Relaxed structures from a DFT study of an O vacancy in a stack of monoclinic HfO2(010) between TiN(001) electrodes with 3.7 more O per nm²

They can include metastable forms and reference structures, such as a clean host or a free molecule. Learned potentials proposed many of the starting structures, and made any amorphous part.

A periodic cell (Hf56N60O119Ti60), relaxed in r2SCAN:
295
Lattice="10.59 0 0 3.6134 10.0883 0 -0.6001 1.0899 30.2853" pbc="T T T"
N 4.675 1.216 0.089
N 11.142 2.069 0.11
N 7.025 2.885 0.093
N 2.932 3.755 0.066
N 9.395 4.545 0.126
N 11.795 6.207 0.089
N 7.66 7.092 0.096
N 3.529 7.963 0.077
N 10.014 8.748 0.126
N 5.919 9.665 0.073
N 5.305 5.438 0.162
Ti 8.773 0.358 2.143
N 6.725 0.789 2.108
N 2.608 1.642 2.116
N 9.088 2.465 2.117
N 4.973 3.311 2.116
N 11.46 4.151 2.127
N 7.343 4.992 2.148
N 3.238 5.845 2.124
N 9.711 6.657 2.12
N 5.602 7.539 2.109
N 12.071 8.345 2.112
N 7.968 9.2 2.137
N 3.85 10.048 2.103
Ti 4.675 1.198 2.171
Ti 11.14 2.066 2.156
Ti 7.028 2.9 2.182
Ti 2.918 3.744 2.174
Ti 9.4 4.558 2.184
Ti 5.3 5.428 2.199
Ti 11.77 6.235 2.186
Ti 7.654 7.099 2.192
Ti 3.544 7.952 2.177
Ti 10.011 8.764 2.181
Ti 5.914 9.641 2.169
Ti 4.972 3.308 4.248
Ti 5.6 7.534 4.239
Ti 12.071 8.367 4.236
N 8.776 0.371 4.264
Ti 6.725 0.785 4.263
N 4.663 1.213 4.267
Ti 2.602 1.641 4.272
N 11.141 2.055 4.271
Ti 9.091 2.461 4.261
N 7.032 2.889 4.274
N 2.92 3.74 4.264
Ti 11.459 4.148 4.3
N 9.399 4.567 4.273
Ti 7.341 4.981 4.298
N 5.288 5.419 4.274
Ti 3.236 5.847 4.273
N 11.765 6.258 4.269
Ti 9.704 6.668 4.265
N 7.652 7.096 4.264
N 3.541 7.948 4.264
N 10.021 8.774 4.272
Ti 7.968 9.206 4.289
N 5.909 9.626 4.261
Ti 3.849 10.053 4.273
Ti 5.286 5.416 6.345
Ti 7.641 7.086 6.339
Ti 8.776 0.361 6.381
N 6.719 0.785 6.42
Ti 4.653 1.229 6.363
N 2.602 1.637 6.426
Ti 0.553 2.068 6.39
N 9.091 2.466 6.432
Ti 7.027 2.875 6.366
N 4.972 3.315 6.399
Ti 2.928 3.751 6.354
N 11.459 4.17 6.425
Ti 9.397 4.562 6.36
N 7.338 4.976 6.429
N 3.229 5.858 6.417
Ti 11.759 6.28 6.352
N 9.702 6.669 6.414
N 5.598 7.522 6.389
Ti 3.539 7.957 6.353
N 12.07 8.365 6.409
Ti 10.023 8.77 6.363
N 7.967 9.204 6.42
Ti 5.913 9.614 6.354
N 3.852 10.049 6.418
N 8.774 0.359 8.428
N 4.653 1.211 8.446
N 2.925 3.766 8.409
N 5.28 5.423 8.442
N 7.636 7.076 8.377
N 3.545 7.97 8.412
N 5.915 9.628 8.442
N 0.568 2.083 8.545
N 7.023 2.852 8.458
N 9.412 4.55 8.461
N 11.734 6.306 8.45
N 10.008 8.761 8.47
Ti 6.749 0.831 8.576
Ti 2.574 1.597 8.557
Ti 9.159 2.49 8.626
Ti 4.874 3.33 8.646
Ti 11.505 4.248 8.557
Ti 7.305 4.91 8.578
Ti 3.267 5.936 8.573
Ti 9.641 6.618 8.565
Ti 5.702 7.499 8.636
Ti 7.983 9.246 8.558
Ti 3.827 9.97 8.572
Ti 11.98 8.341 8.712
O 5.807 7.57 10.442
O 4.834 3.266 10.452
O 1.213 4.308 10.512
O 7.314 4.528 10.483
O 3.223 6.359 10.457
O 9.266 6.641 10.457
O 8.175 9.31 10.513
O 3.606 9.841 10.541
O 6.994 0.875 10.563
O 2.365 1.532 10.591
O 9.325 2.265 10.575
O 11.737 8.54 10.606
Hf 0.676 2.506 11.289
Hf 6.451 2.719 11.403
Hf 9.79 8.354 11.441
Hf 4.221 8.03 11.478
Hf 12.425 10.443 11.638
Hf 7.121 10.488 11.889
Hf 2.562 5.228 11.991
Hf 8.091 5.618 11.978
O 5.12 1.486 12.505
O 10.353 1.419 12.726
O 5.636 9.142 12.748
O 4.131 6.521 12.793
O 9.57 6.8 12.837
O 10.988 9.256 12.931
O 7.706 1.693 13.004
O 1.157 3.875 12.96
O 6.543 4.086 12.955
O 9.107 4.273 13.043
O 2.968 9.041 12.961
O 3.773 4.07 13.092
O 8.345 9.145 13.051
O 12.17 6.479 13.191
O 6.86 6.596 13.181
O 2.47 1.47 13.3
Hf 5.248 5.375 14.002
Hf 10.572 5.417 14.029
Hf 4.435 10.406 14.024
Hf 9.726 10.511 14.014
Hf 12.332 8.199 14.443
Hf 2.586 3.133 14.503
Hf 7.912 3.216 14.454
Hf 7.064 8.184 14.457
O 6.214 2.114 15.137
O 0.912 2.018 15.224
O 5.386 7.105 15.179
O 10.713 7.103 15.233
O 3.181 9.548 15.498
O 5.853 9.56 15.526
O 8.504 9.605 15.526
O 11.134 9.599 15.532
O 1.379 4.534 15.556
O 4.046 4.529 15.56
O 9.335 4.523 15.569
O 6.691 4.55 15.564
O 8.84 2.051 15.848
O 3.574 2.058 15.906
O 2.725 7.096 15.854
O 8.034 7.121 15.854
Hf 10.543 3.124 16.596
Hf 5.259 3.152 16.614
Hf 4.411 8.165 16.593
Hf 9.708 8.194 16.598
Hf 2.644 5.417 17.041
Hf 7.115 10.448 17.04
Hf 12.393 10.459 17.043
Hf 7.94 5.413 17.067
O 5.207 1.43 17.737
O 4.349 6.475 17.747
O 9.64 6.465 17.745
O 10.456 1.447 17.768
O 1.159 4.024 18.091
O 6.543 4.032 18.088
O 3.021 9.067 18.143
O 5.67 9.072 18.067
O 10.97 9.084 18.074
O 3.856 4.019 18.161
O 8.321 9.062 18.152
O 2.545 1.435 18.492
O 7.85 1.455 18.491
O 6.992 6.49 18.496
O 12.303 6.485 18.491
Hf 5.289 5.414 19.203
Hf 10.57 5.425 19.196
Hf 4.447 10.451 19.187
Hf 9.751 10.468 19.198
Hf 2.572 3.151 19.63
Hf 7.88 3.172 19.635
Hf 7.042 8.204 19.623
Hf 12.338 8.195 19.628
O 0.872 2.074 20.331
O 6.153 2.108 20.309
O 5.326 7.127 20.328
O 10.615 7.149 20.319
O 9.305 4.517 20.617
O 4.008 4.55 20.67
O 3.177 9.58 20.664
O 5.815 9.577 20.732
O 8.464 9.596 20.658
O 11.116 9.594 20.741
O 1.357 4.528 20.759
O 6.658 4.548 20.756
O 3.5 2.099 21.086
O 8.83 2.088 21.076
O 2.68 7.122 21.079
O 7.98 7.135 21.072
Hf 10.523 3.141 21.78
Hf 5.215 3.165 21.78
Hf 4.378 8.187 21.775
Hf 9.68 8.206 21.781
Hf 2.617 5.405 22.227
Hf 7.916 5.451 22.23
Hf 7.069 10.46 22.205
Hf 12.385 10.474 22.216
O 5.154 1.456 22.896
O 9.618 6.505 22.949
O -0.11 1.456 22.965
O 4.314 6.484 22.957
O 1.194 4.001 23.294
O 3.828 4.005 23.302
O 6.479 4.049 23.292
O 9.147 4.062 23.31
O 2.994 9.077 23.296
O 5.633 9.051 23.258
O 8.282 9.08 23.26
O 10.956 9.069 23.267
O 7.821 1.492 23.602
O 1.629 6.498 23.605
O 6.954 6.5 23.648
O 2.508 1.397 23.696
Hf 9.748 10.477 24.315
Hf 5.271 5.416 24.371
Hf 10.591 5.411 24.375
Hf 4.415 10.387 24.383
Hf 2.605 3.093 24.813
Hf 7.896 3.194 24.791
Hf 7.081 8.239 24.822
Hf 12.348 8.192 24.81
O 6.224 2.067 25.488
O 5.467 7.014 25.634
O 10.74 7.132 25.63
O 8.557 9.541 25.724
O 1.004 1.83 25.821
O 3.987 4.461 25.774
O 3.219 9.339 25.811
O 1.344 4.353 25.894
O 9.364 4.565 25.854
O 5.786 9.525 25.872
O 11.168 9.74 25.87
O 2.756 6.805 25.997
O 8.193 7.094 26.034
O 8.941 2.103 26.109
O 6.696 4.468 26.071
O 3.589 2.033 26.327
Hf 9.764 8.386 26.833
Hf 5.211 3.109 26.931
Hf 4.24 7.982 26.852
Hf 10.499 3.173 27.183
Hf 8.11 5.575 27.337
Hf 2.544 5.245 27.389
Hf 5.866 10.889 27.433
Hf 8.067 1.004 27.558
O 10.016 1.254 28.247
O 6.364 1.977 28.219
O 11.184 5.069 28.218
O 1.734 2.661 28.258
O 8.731 3.768 28.282
O 4.168 4.296 28.31
O 5.025 9.068 28.344
O 11.13 9.287 28.313
O 6.529 6.036 28.381
O 3.072 6.957 28.372
O 9.11 7.247 28.365
O 7.495 10.34 28.367
Ti 10.946 5.265 30.113
Ti 1.978 2.691 30.245
Ti 8.512 3.634 30.248
Ti 6.64 6.106 30.186
Ti 9.071 7.67 30.247
Ti 5.035 8.691 30.247
Ti 7.463 10.275 30.173
Ti 3.186 11.115 30.203
N 8.16 1.431 30.262
Ti 6.152 1.918 30.262
Ti 4.359 4.359 30.261
Ti 2.699 6.983 30.26
Ti 11.426 9.353 30.267

A periodic cell (Hf56N60O119Ti60, net moment 1 μB), relaxed in HSE06:
295
Lattice="10.59 0 0 3.6134 10.0883 0 -0.6001 1.0899 30.2853" pbc="T T T"
Ti 6.749 0.852 0.016
Ti 2.571 1.593 0.003
Ti 9.114 2.562 0.019
Ti 4.95 3.269 0.02
Ti 3.308 5.9 0.013
Ti 9.659 6.568 0.002
Ti 5.64 7.606 0.01
Ti 12.015 8.258 0.034
N 4.674 1.221 0.128
N 7.026 2.881 0.132
N 2.933 3.76 0.094
N 11.794 6.206 0.119
N 7.66 7.091 0.123
N 3.526 7.969 0.113
N 5.91 9.671 0.104
N 11.144 2.069 0.159
N 9.395 4.547 0.156
N 5.303 5.441 0.193
N 10.008 8.749 0.163
N 6.724 0.79 2.11
N 2.607 1.645 2.12
N 9.089 2.469 2.124
N 4.971 3.316 2.122
N 11.462 4.153 2.132
N 3.24 5.85 2.13
N 9.71 6.656 2.123
N 5.603 7.541 2.111
N 12.067 8.341 2.119
N 7.968 9.2 2.143
N 3.846 10.05 2.108
Ti 8.768 0.353 2.179
Ti 4.679 1.196 2.207
Ti 11.142 2.074 2.188
Ti 7.02 2.916 2.22
Ti 2.924 3.753 2.212
Ti 9.399 4.566 2.22
N 7.341 4.994 2.154
Ti 5.3 5.436 2.231
Ti 11.771 6.237 2.218
Ti 7.651 7.096 2.224
Ti 3.545 7.947 2.213
Ti 10.003 8.753 2.215
Ti 5.914 9.639 2.207
Ti 4.966 3.3 4.245
Ti 5.602 7.544 4.23
Ti 12.072 8.383 4.227
N 8.776 0.374 4.272
Ti 6.728 0.786 4.266
N 4.663 1.214 4.269
Ti 2.597 1.643 4.274
N 11.14 2.056 4.267
Ti 9.092 2.45 4.25
N 7.031 2.888 4.276
N 2.92 3.741 4.268
Ti 11.459 4.134 4.313
N 9.398 4.566 4.273
Ti 7.336 4.974 4.309
N 5.287 5.421 4.274
Ti 3.236 5.846 4.281
N 11.765 6.258 4.269
Ti 9.704 6.672 4.263
N 7.652 7.096 4.265
N 3.541 7.952 4.266
N 10.02 8.776 4.27
Ti 7.972 9.217 4.293
N 5.908 9.63 4.262
Ti 3.847 10.067 4.292
Ti 4.647 1.233 6.331
Ti 7.025 2.88 6.332
Ti 2.937 3.764 6.323
Ti 9.393 4.572 6.326
Ti 5.29 5.421 6.315
Ti 11.755 6.28 6.322
Ti 7.64 7.081 6.308
Ti 3.541 7.954 6.32
Ti 10.015 8.764 6.327
Ti 5.92 9.6 6.318
Ti 8.772 0.356 6.351
N 6.718 0.784 6.419
N 2.602 1.639 6.428
Ti 0.557 2.075 6.362
N 9.092 2.468 6.432
N 4.972 3.317 6.396
N 11.461 4.176 6.42
N 7.336 4.976 6.429
N 3.23 5.862 6.416
N 9.699 6.668 6.411
N 5.599 7.523 6.386
N 12.067 8.365 6.41
N 7.969 9.201 6.417
N 3.85 10.049 6.415
N 7.636 7.077 8.348
N 8.771 0.36 8.38
N 4.652 1.207 8.41
N 7.028 2.847 8.437
N 2.931 3.769 8.376
N 9.412 4.548 8.427
N 5.279 5.426 8.416
N 11.734 6.309 8.419
N 3.546 7.973 8.392
N 10.007 8.756 8.447
N 5.914 9.636 8.405
Ti 6.752 0.835 8.534
Ti 2.582 1.576 8.517
Ti 11.513 4.258 8.501
Ti 7.299 4.912 8.532
Ti 3.279 5.945 8.523
Ti 9.631 6.615 8.525
Ti 7.991 9.245 8.516
Ti 3.824 9.96 8.514
N 0.569 2.095 8.567
Ti 9.149 2.513 8.576
Ti 4.869 3.331 8.601
Ti 5.711 7.502 8.588
Ti 11.967 8.327 8.644
O 4.861 3.249 10.404
O 3.207 6.349 10.424
O 9.272 6.646 10.423
O 5.789 7.594 10.394
O 6.991 0.861 10.528
O 9.274 2.257 10.529
O 1.215 4.297 10.478
O 7.33 4.539 10.459
O 8.187 9.305 10.481
O 3.606 9.852 10.497
O 2.386 1.517 10.56
O 11.753 8.548 10.568
Hf 0.654 2.475 11.139
Hf 6.48 2.726 11.34
Hf 4.186 8.008 11.397
Hf 9.815 8.355 11.382
Hf 12.429 10.433 11.576
Hf 8.114 5.619 11.95
Hf 7.144 10.481 11.85
Hf 2.561 5.209 11.955
O 5.147 1.474 12.468
O 10.407 1.41 12.642
O 4.146 6.508 12.738
O 5.654 9.124 12.734
O 9.608 6.786 12.795
O 1.178 3.871 12.936
O 6.554 4.075 12.93
O 2.978 9.037 12.93
O 10.997 9.247 12.911
O 7.723 1.682 12.991
O 8.357 9.141 13.03
O 3.786 4.069 13.065
O 9.109 4.283 13.057
O 12.192 6.463 13.189
O 6.883 6.585 13.171
O 2.526 1.425 13.318
Hf 5.252 5.379 13.959
Hf 10.591 5.412 14.006
Hf 4.446 10.391 13.959
Hf 9.735 10.514 13.97
Hf 2.605 3.121 14.45
Hf 7.906 3.208 14.424
Hf 7.046 8.207 14.403
Hf 12.335 8.198 14.409
O 6.222 2.106 15.13
O 5.382 7.108 15.147
O 0.926 2.002 15.182
O 10.711 7.094 15.224
O 1.394 4.508 15.54
O 4.053 4.522 15.54
O 6.686 4.548 15.541
O 3.186 9.544 15.47
O 5.853 9.552 15.517
O 8.513 9.587 15.512
O 11.137 9.58 15.53
O 9.337 4.506 15.598
O 8.858 2.049 15.835
O 3.576 2.063 15.908
O 2.723 7.102 15.851
O 8.012 7.136 15.852
Hf 10.587 3.081 16.528
Hf 5.255 3.141 16.6
Hf 4.416 8.165 16.569
Hf 9.715 8.192 16.583
Hf 2.654 5.418 17.015
Hf 7.898 5.47 16.996
Hf 7.119 10.446 17.024
Hf 12.399 10.456 17.021
O 5.202 1.426 17.743
O 9.626 6.39 17.738
O 4.358 6.47 17.727
O 10.45 1.462 17.764
O 1.122 4.041 18.082
O 6.564 4.038 18.082
O 3.026 9.087 18.137
O 5.672 9.081 18.06
O 8.327 9.054 18.146
O 10.969 9.075 18.071
O 3.851 4.027 18.157
O 2.539 1.438 18.484
O 7.839 1.451 18.483
O 1.741 6.493 18.504
O 6.981 6.493 18.484
Hf 5.283 5.42 19.203
Hf 10.636 5.483 19.236
Hf 9.743 10.442 19.195
Hf 4.454 10.458 19.187
Hf 2.568 3.148 19.631
Hf 7.036 8.201 19.626
Hf 12.363 8.222 19.641
Hf 7.814 3.114 19.68
O 0.87 2.081 20.332
O 6.152 2.089 20.333
O 5.328 7.126 20.331
O 10.645 7.167 20.335
O 9.298 4.485 20.523
O 3.999 4.544 20.67
O 3.183 9.579 20.667
O 5.816 9.572 20.735
O 8.462 9.585 20.657
O 11.12 9.597 20.744
O 1.354 4.534 20.766
O 6.642 4.532 20.773
O 3.497 2.1 21.09
O 8.816 2.085 21.101
O 2.685 7.13 21.092
O 7.991 7.129 21.067
Hf 10.511 3.14 21.791
Hf 5.191 3.172 21.816
Hf 4.379 8.187 21.797
Hf 9.671 8.216 21.809
Hf 7.065 10.466 22.224
Hf 12.383 10.472 22.248
Hf 2.617 5.415 22.251
Hf 7.902 5.464 22.252
O 5.15 1.451 22.903
O 9.616 6.498 22.944
O -0.11 1.457 22.967
O 4.315 6.481 22.968
O 1.183 4.013 23.3
O 3.822 4.009 23.316
O 6.472 4.062 23.308
O 9.135 4.07 23.304
O 2.995 9.082 23.311
O 5.634 9.064 23.269
O 8.281 9.082 23.269
O 10.954 9.082 23.276
O 7.828 1.491 23.635
O 1.626 6.502 23.627
O 2.505 1.404 23.713
O 6.952 6.507 23.663
Hf 5.272 5.417 24.407
Hf 10.589 5.413 24.402
Hf 4.419 10.394 24.412
Hf 9.752 10.489 24.352
Hf 7.89 3.195 24.831
Hf 12.342 8.194 24.843
Hf 2.594 3.091 24.855
Hf 7.079 8.242 24.854
O 6.197 2.093 25.488
O 5.457 7.027 25.648
O 10.725 7.14 25.64
O 8.555 9.541 25.738
O 0.996 1.838 25.84
O 3.98 4.466 25.791
O 3.224 9.334 25.822
O 1.337 4.36 25.919
O 9.354 4.563 25.868
O 5.783 9.534 25.893
O 11.158 9.737 25.895
O 2.737 6.817 26.039
O 6.687 4.476 26.088
O 8.18 7.105 26.073
O 8.904 2.114 26.178
O 3.575 2.047 26.36
Hf 4.231 7.984 26.887
Hf 9.762 8.395 26.864
Hf 5.199 3.124 26.963
Hf 10.494 3.18 27.239
Hf 2.527 5.248 27.441
Hf 8.12 5.587 27.389
Hf 5.86 10.884 27.482
Hf 8.07 1.025 27.66
O 10.029 1.265 28.295
O 6.349 1.998 28.254
O 1.729 2.656 28.299
O 8.739 3.779 28.326
O 4.156 4.296 28.341
O 11.183 5.06 28.259
O 11.115 9.3 28.348
O 6.542 6.014 28.429
O 3.071 6.956 28.408
O 9.116 7.25 28.394
O 5.016 9.07 28.372
O 7.481 10.356 28.419
Ti 10.96 5.28 30.172
Ti 6.629 6.107 30.232
Ti 7.472 10.276 30.222
Ti 3.184 11.096 30.243
N 8.155 1.425 30.265

A periodic cell (Hf56N60O119Ti60), relaxed in HSE06:
295
Lattice="10.59 0 0 3.6134 10.0883 0 -0.6001 1.0899 30.2853" pbc="T T T"
Ti 6.754 0.857 0.019
Ti 2.549 1.568 0.006
Ti 9.117 2.566 0.011
Ti 4.936 3.258 0.033
Ti 3.304 5.92 0.003
Ti 9.66 6.566 0.007
Ti 5.636 7.631 0.002
N 8.743 0.359 0.097
N 4.67 1.218 0.14
N 11.136 2.064 0.137
N 7.015 2.892 0.138
N 2.931 3.758 0.108
N 11.791 6.222 0.112
N 7.653 7.097 0.121
N 3.514 7.978 0.101
N 5.897 9.666 0.132
N 9.391 4.549 0.161
N 5.296 5.446 0.191
N 10.009 8.755 0.17
N 6.719 0.796 2.122
N 2.6 1.644 2.115
N 9.083 2.476 2.119
N 4.965 3.317 2.123
N 11.458 4.157 2.119
N 3.233 5.856 2.124
N 9.707 6.658 2.121
N 5.595 7.546 2.111
N 12.063 8.347 2.114
N 7.965 9.202 2.149
N 3.837 10.052 2.111
Ti 8.773 0.358 2.204
Ti 4.663 1.194 2.217
Ti 11.132 2.063 2.199
Ti 7.027 2.916 2.222
Ti 2.906 3.754 2.209
Ti 9.402 4.57 2.222
N 7.336 4.998 2.153
Ti 5.291 5.443 2.227
Ti 11.77 6.24 2.22
Ti 7.65 7.102 2.221
Ti 3.527 7.968 2.214
Ti 10.015 8.759 2.224
Ti 5.895 9.636 2.21
Ti 9.084 2.464 4.246
Ti 4.967 3.31 4.246
Ti 5.603 7.539 4.237
Ti 12.064 8.375 4.248
N 8.77 0.376 4.272
Ti 6.715 0.791 4.278
N 4.659 1.217 4.271
Ti 2.604 1.642 4.263
N 11.138 2.058 4.269
N 7.027 2.893 4.279
N 2.919 3.743 4.263
Ti 11.459 4.147 4.293
N 9.395 4.571 4.275
Ti 7.329 4.984 4.305
N 5.285 5.423 4.274
Ti 3.242 5.847 4.279
N 11.761 6.261 4.271
Ti 9.691 6.676 4.262
N 7.647 7.099 4.268
N 3.538 7.951 4.267
N 10.014 8.779 4.279
Ti 7.965 9.212 4.295
N 5.905 9.629 4.262
Ti 3.848 10.059 4.295
Ti 8.777 0.371 6.342
Ti 4.656 1.24 6.324
Ti 0.546 2.076 6.338
Ti 7.037 2.886 6.331
Ti 2.917 3.763 6.317
Ti 9.405 4.554 6.328
Ti 5.283 5.42 6.321
Ti 11.752 6.282 6.322
Ti 7.642 7.079 6.315
Ti 3.53 7.952 6.32
Ti 10.026 8.767 6.333
Ti 5.905 9.606 6.319
N 6.719 0.79 6.426
N 2.6 1.638 6.418
N 9.095 2.47 6.43
N 4.968 3.321 6.392
N 11.459 4.175 6.427
N 7.338 4.976 6.431
N 3.225 5.864 6.421
N 9.699 6.666 6.418
N 5.597 7.524 6.388
N 12.064 8.365 6.422
N 7.967 9.205 6.418
N 3.849 10.047 6.422
N 8.772 0.37 8.405
N 4.649 1.216 8.401
N 0.576 2.074 8.443
N 7.035 2.857 8.408
N 2.923 3.767 8.371
N 9.418 4.544 8.441
N 5.279 5.425 8.421
N 11.73 6.301 8.43
N 7.636 7.076 8.351
N 3.541 7.974 8.38
N 10.001 8.764 8.433
N 5.917 9.63 8.402
Ti 6.77 0.868 8.536
Ti 2.564 1.577 8.522
Ti 11.525 4.247 8.549
Ti 7.297 4.89 8.541
Ti 3.272 5.956 8.534
Ti 9.627 6.602 8.541
Ti 7.997 9.264 8.508
Ti 3.815 9.957 8.531
Ti 4.848 3.334 8.597
Ti 5.718 7.504 8.596
Ti 9.196 2.498 8.651
Ti 11.954 8.341 8.667
O 4.805 3.253 10.398
O 3.21 6.382 10.435
O 9.256 6.643 10.432
O 5.799 7.607 10.403
O 7.016 0.962 10.526
O 2.372 1.488 10.511
O 9.452 2.255 10.544
O 1.257 4.247 10.498
O 7.308 4.498 10.47
O 8.194 9.339 10.485
O 3.595 9.822 10.509
O 11.7 8.569 10.566
Hf 0.782 2.48 11.405
Hf 6.381 2.738 11.414
Hf 4.21 8.03 11.436
Hf 9.784 8.348 11.42
Hf 12.421 10.467 11.588
Hf 7.111 10.464 11.853
Hf 2.553 5.263 11.975
Hf 8.073 5.615 11.953
O 5.06 1.493 12.521
O 10.274 1.417 12.747
O 4.125 6.527 12.769
O 9.552 6.803 12.815
O 5.639 9.171 12.75
O 2.968 9.04 12.941
O 10.977 9.274 12.908
O 7.657 1.713 12.982
O 1.132 3.938 12.972
O 6.52 4.106 12.956
O 9.079 4.295 13.049
O 8.331 9.153 13.037
O 2.301 1.587 13.099
O 3.746 4.094 13.081
O 12.151 6.503 13.179
O 6.848 6.603 13.166
Hf 5.233 5.394 13.996
Hf 10.547 5.443 14.026
Hf 4.404 10.404 14.002
Hf 9.72 10.518 14
Hf 7.898 3.219 14.444
Hf 7.06 8.181 14.449
Hf 12.324 8.21 14.426
Hf 2.562 3.146 14.485
O 6.22 2.111 15.141
O 0.923 2.014 15.215
O 5.382 7.114 15.173
O 10.709 7.118 15.226
O 3.172 9.548 15.487
O 5.848 9.57 15.503
O 8.498 9.597 15.517
O 11.127 9.603 15.524
O 1.377 4.528 15.555
O 4.035 4.525 15.552
O 6.682 4.545 15.566
O 9.332 4.523 15.568
O 3.585 2.042 15.844
O 8.847 2.056 15.836
O 2.721 7.103 15.846
O 8.032 7.121 15.853
Hf 10.538 3.124 16.593
Hf 5.251 3.155 16.604
Hf 4.4 8.169 16.588
Hf 9.7 8.198 16.599
Hf 2.639 5.426 17.037
Hf 7.11 10.456 17.026
Hf 12.385 10.47 17.037
Hf 7.941 5.412 17.07
O 5.185 1.442 17.74
O 4.34 6.481 17.746
O 9.632 6.473 17.748
O 10.445 1.451 17.768
O 1.16 4.032 18.09
O 6.532 4.038 18.092
O 3.014 9.078 18.137
O 5.666 9.083 18.058
O 10.962 9.098 18.073
O 3.849 4.03 18.157
O 8.313 9.079 18.152
O 2.533 1.444 18.475
O 7.834 1.464 18.485
O 6.986 6.491 18.498
O 12.291 6.488 18.487
Hf 5.288 5.42 19.203
Hf 10.565 5.424 19.195
Hf 4.447 10.456 19.185
Hf 9.747 10.479 19.199
Hf 2.577 3.147 19.631
Hf 7.884 3.177 19.636
Hf 7.041 8.204 19.625
Hf 12.334 8.195 19.628
O 0.888 2.07 20.342
O 6.168 2.103 20.333
O 5.332 7.132 20.33
O 10.622 7.147 20.325
O 9.312 4.514 20.635
O 4.016 4.539 20.674
O 3.178 9.578 20.663
O 5.82 9.577 20.733
O 8.47 9.592 20.667
O 11.118 9.589 20.743
O 1.364 4.519 20.762
O 6.662 4.542 20.771
O 3.524 2.093 21.087
O 8.843 2.09 21.076
O 2.689 7.123 21.077
O 7.986 7.136 21.079
Hf 10.53 3.138 21.789
Hf 5.22 3.163 21.798
Hf 4.378 8.192 21.779
Hf 9.683 8.202 21.787
Hf 2.624 5.408 22.227
Hf 7.926 5.451 22.238
Hf 7.076 10.463 22.219
Hf 12.385 10.483 22.223
O -0.121 1.459 22.981
O 5.137 1.483 22.972
O 4.313 6.492 22.963
O 9.618 6.505 22.964
O 1.199 4.004 23.306
O 3.831 4.021 23.313
O 6.482 4.043 23.323
O 9.156 4.068 23.326
O 2.995 9.084 23.293
O 5.64 9.062 23.26
O 8.291 9.09 23.272
O 10.955 9.083 23.271
O 7.802 1.507 23.61
O 1.631 6.49 23.611
O 2.497 1.408 23.693
O 6.954 6.497 23.656
Hf 9.771 10.469 24.337
Hf 5.273 5.426 24.383
Hf 10.596 5.405 24.397
Hf 4.427 10.392 24.394
Hf 2.608 3.094 24.828
Hf 7.927 3.206 24.817
Hf 7.097 8.223 24.831
Hf 12.373 8.17 24.813
O 10.762 7.11 25.647
O 6.412 1.943 25.717
O 5.478 7.013 25.655
O 8.584 9.521 25.741
O 1.057 1.813 25.847
O 4 4.459 25.791
O 3.248 9.32 25.801
O 1.353 4.339 25.922
O 9.36 4.572 25.879
O 5.81 9.508 25.872
O 11.195 9.677 25.857
O 2.776 6.808 26.019
O 9.031 2.108 26.08
O 6.689 4.444 26.07
O 8.2 7.09 26.06
O 3.654 2.032 26.31
Hf 4.258 7.993 26.881
Hf 9.773 8.353 26.852
Hf 5.22 3.146 26.973
Hf 10.5 3.148 27.238
Hf 7.941 1.043 27.425
Hf 2.545 5.261 27.412
Hf 8.12 5.582 27.388
Hf 5.947 10.875 27.418
O 9.859 1.27 28.284
O 6.348 2.034 28.312
O 1.703 2.567 28.3
O 8.736 3.791 28.315
O 4.14 4.272 28.342
O 11.218 5.044 28.261
O 11.075 9.363 28.329
O 6.532 6.005 28.422
O 3.076 6.967 28.399
O 9.12 7.23 28.391
O 5.026 9.112 28.36
O 7.526 10.358 28.428
Ti 10.966 5.271 30.161
Ti 6.614 6.108 30.23
Ti 7.484 10.278 30.23
Ti 3.136 11.114 30.178
Ti 11.397 9.364 30.278
